Relaxed crystal structures

CeZnPN (R-3m), relaxed in r2SCAN+rVV10:
{"group": "R-3m", "cell": {"a": 3.925, "c": 30.615}, "sites": [["Ce", "6c", 0, 0, 0.1207], ["Zn", "6c", 0, 0, 0.3034], ["P", "6c", 0, 0, 0.3862], ["N", "6c", 0, 0, 0.195]]}
